Relaxed point defects in Zr3N4 (Pnma)

Each is one defect in a periodic cell, named by the atoms that it adds and removes. Nearby atoms may have rearranged, and its site needn't be the most stable one. Unless it was free, the lattice is the bulk crystal's, which may come from another functional.

As in place of one Zr atom (AsN48Zr35, charge +1), loosely relaxed in r2SCAN:
84
Lattice="9.7969 0 0 0 9.8461 0 0 0 10.8171" pbc="T T T"
N 8.41 4.103 0.194
N 8.413 7.388 0.199
N 5.948 2.406 0.292
N 5.947 5.744 0.309
N 5.947 9.08 0.296
N 8.78 0.822 0.418
Zr 3.801 2.474 0.986
Zr 3.885 5.742 1.002
Zr 3.81 9.014 0.99
Zr 0.717 4.104 1.289
Zr 0.724 7.386 1.284
Zr 7.533 2.469 1.642
Zr 7.591 5.738 1.559
Zr 7.546 9.01 1.628
As 0.477 0.824 1.697
N 2.32 0.822 2.183
N 2.575 4.096 2.307
N 2.576 7.392 2.305
N 9.779 5.744 2.408
N 9.751 2.396 2.453
N 9.762 9.093 2.453
N 4.788 2.441 2.952
N 4.842 5.747 2.965
N 4.776 9.055 2.96
N 7.463 0.821 3.107
N 7.493 4.082 3.078
N 7.493 7.409 3.073
Zr 2.624 2.495 3.843
Zr 2.605 5.748 3.773
Zr 2.611 8.998 3.835
Zr 5.565 4.108 4.045
Zr 5.564 7.394 4.044
Zr 5.55 0.826 4.065
Zr 8.765 5.745 4.385
Zr 8.722 2.453 4.458
Zr 8.717 9.038 4.452
N 0.988 2.46 5.111
N 1.005 5.744 5.084
N 0.985 9.029 5.114
N 3.464 0.825 5.158
N 3.478 4.086 5.179
N 3.478 7.401 5.179
N 6.314 2.474 5.596
N 6.273 5.742 5.585
N 6.309 9.009 5.594
N 8.78 4.121 5.714
N 8.78 7.372 5.709
N 8.783 0.822 5.754
Zr 1.067 0.822 6.445
Zr 1.048 4.109 6.419
Zr 1.052 7.379 6.418
Zr 4.218 5.74 6.75
Zr 4.21 2.464 6.753
Zr 4.208 9.013 6.753
Zr 7.146 4.104 6.993
Zr 7.154 7.39 6.996
Zr 7.166 0.822 7.055
N 2.326 2.442 7.712
N 2.314 5.739 7.683
N 2.323 9.04 7.709
N 4.977 0.818 7.781
N 4.937 4.097 7.852
N 4.931 7.385 7.857
N 0.049 0.82 8.411
N 0.063 4.096 8.365
N 0.054 7.383 8.356
N 7.234 2.464 8.516
N 7.223 5.745 8.493
N 7.233 9.021 8.517
Zr 2.314 4.094 9.205
Zr 2.322 7.393 9.197
Zr 2.147 0.829 9.312
Zr 9.141 5.74 9.426
Zr 9.161 2.492 9.493
Zr 9.169 8.992 9.486
Zr 5.814 0.818 9.759
Zr 5.988 4.093 9.814
Zr 5.988 7.392 9.815
N 3.847 0.817 10.506
N 1.461 2.581 10.543
N 3.945 4.103 10.516
N 3.945 7.382 10.518
N 1.454 8.895 10.531
N 1.434 5.739 10.623

As in place of one Zr atom (AsN48Zr35, charge -1), loosely relaxed in r2SCAN:
84
Lattice="9.7969 0 0 0 9.8461 0 0 0 10.8171" pbc="T T T"
N 8.167 0.822 0.126
N 8.406 4.088 0.19
N 8.409 7.403 0.191
N 5.879 2.488 0.323
N 5.941 5.745 0.307
N 5.88 8.999 0.322
Zr 3.835 2.492 1.011
Zr 3.888 5.746 1.013
Zr 3.837 8.999 1.009
Zr 0.708 4.078 1.301
Zr 0.713 7.402 1.296
As 0.728 0.818 1.627
Zr 7.546 2.423 1.574
Zr 7.582 5.736 1.583
Zr 7.548 9.046 1.57
N 2.588 4.097 2.316
N 2.59 7.384 2.315
N 2.5 0.819 2.389
N 9.772 2.399 2.44
N 9.745 5.743 2.395
N 9.78 9.083 2.443
N 4.831 2.449 2.982
N 4.865 5.743 2.975
N 4.829 9.041 2.981
N 7.488 0.818 3.093
N 7.5 4.091 3.077
N 7.498 7.397 3.074
Zr 2.659 5.739 3.806
Zr 2.661 2.471 3.856
Zr 2.657 9.005 3.852
Zr 5.586 0.822 4.078
Zr 5.609 4.101 4.064
Zr 5.606 7.388 4.062
Zr 8.766 2.444 4.407
Zr 8.777 5.745 4.367
Zr 8.768 9.045 4.405
N 1.02 2.446 5.122
N 1.021 5.746 5.077
N 1.021 9.04 5.124
N 3.53 0.822 5.235
N 3.509 4.103 5.205
N 3.514 7.385 5.202
N 6.321 2.467 5.608
N 6.314 5.742 5.6
N 6.319 9.02 5.608
N 8.802 0.822 5.747
N 8.803 4.108 5.683
N 8.798 7.385 5.682
Zr 1.059 4.107 6.416
Zr 1.052 7.38 6.418
Zr 1.076 0.82 6.475
Zr 4.236 2.445 6.795
Zr 4.235 5.74 6.751
Zr 4.231 9.037 6.79
Zr 7.166 0.826 7.033
Zr 7.203 4.105 7.009
Zr 7.198 7.394 7.006
N 2.332 2.434 7.732
N 2.31 5.742 7.672
N 2.332 9.052 7.729
N 5.002 0.818 7.864
N 4.957 4.108 7.855
N 4.954 7.378 7.854
N 0.006 4.105 8.325
N 0.009 7.385 8.327
N 0.062 0.822 8.445
N 7.23 2.479 8.496
N 7.22 5.747 8.495
N 7.232 9.012 8.494
Zr 2.295 4.111 9.214
Zr 2.298 7.394 9.207
Zr 2.145 0.833 9.364
Zr 9.147 5.746 9.426
Zr 9.121 2.476 9.512
Zr 9.122 9.019 9.513
Zr 5.959 4.107 9.805
Zr 5.959 7.378 9.803
Zr 5.98 0.819 9.858
N 1.431 2.641 10.52
N 3.919 4.129 10.507
N 3.918 7.359 10.507
N 1.428 8.842 10.519
N 3.853 0.821 10.561
N 1.41 5.74 10.595

As in place of one Zr atom (AsN48Zr35, atomic moments summing to 0.7 μB), loosely relaxed in r2SCAN:
84
Lattice="9.7969 0 0 0 9.8461 0 0 0 10.8171" pbc="T T T"
N 8.204 0.822 0.132
N 8.412 4.088 0.205
N 8.413 7.402 0.205
N 5.878 2.485 0.318
N 5.939 5.745 0.31
N 5.878 9.002 0.318
Zr 3.823 2.485 0.999
Zr 3.885 5.746 1.012
Zr 3.826 9.007 0.998
Zr 0.708 4.092 1.297
Zr 0.71 7.388 1.295
Zr 7.532 2.422 1.571
Zr 7.577 5.735 1.581
Zr 7.534 9.048 1.568
As 0.723 0.818 1.72
N 2.481 0.818 2.329
N 2.579 4.09 2.323
N 2.58 7.391 2.323
N 9.772 2.358 2.413
N 9.771 5.742 2.404
N 9.776 9.124 2.415
N 4.826 2.447 2.978
N 4.87 5.743 2.971
N 4.824 9.042 2.977
N 7.49 0.819 3.097
N 7.518 4.081 3.079
N 7.516 7.406 3.078
Zr 2.643 5.739 3.795
Zr 2.689 2.495 3.88
Zr 2.682 8.984 3.875
Zr 5.585 0.822 4.076
Zr 5.615 4.104 4.06
Zr 5.611 7.387 4.057
Zr 8.747 2.442 4.42
Zr 8.777 5.743 4.376
Zr 8.745 9.045 4.42
N 1.012 2.449 5.103
N 1.021 5.744 5.085
N 1.011 9.035 5.105
N 3.523 0.821 5.215
N 3.508 4.096 5.197
N 3.512 7.389 5.195
N 6.328 2.466 5.607
N 6.308 5.742 5.593
N 6.327 9.02 5.605
N 8.801 0.822 5.747
N 8.8 4.107 5.691
N 8.796 7.383 5.691
Zr 1.054 4.103 6.417
Zr 1.048 7.382 6.418
Zr 1.078 0.82 6.458
Zr 4.244 2.451 6.798
Zr 4.235 5.743 6.752
Zr 4.24 9.035 6.795
Zr 7.17 0.825 7.04
Zr 7.198 4.107 7.011
Zr 7.193 7.39 7.011
N 2.331 2.447 7.72
N 2.316 5.743 7.686
N 2.332 9.043 7.719
N 5 0.819 7.857
N 4.952 4.109 7.855
N 4.952 7.378 7.853
N 0.02 4.104 8.339
N 0.024 7.385 8.341
N 0.058 0.823 8.427
N 7.228 2.481 8.498
N 7.22 5.746 8.499
N 7.229 9.011 8.496
Zr 2.29 4.104 9.208
Zr 2.29 7.398 9.204
Zr 2.168 0.831 9.336
Zr 9.143 5.747 9.429
Zr 9.12 2.469 9.507
Zr 9.122 9.027 9.509
Zr 5.956 4.106 9.806
Zr 5.955 7.379 9.806
Zr 5.976 0.819 9.852
N 3.867 0.821 10.542
N 1.441 2.589 10.541
N 3.91 4.129 10.507
N 3.909 7.359 10.506
N 1.436 8.899 10.538
N 1.403 5.742 10.615
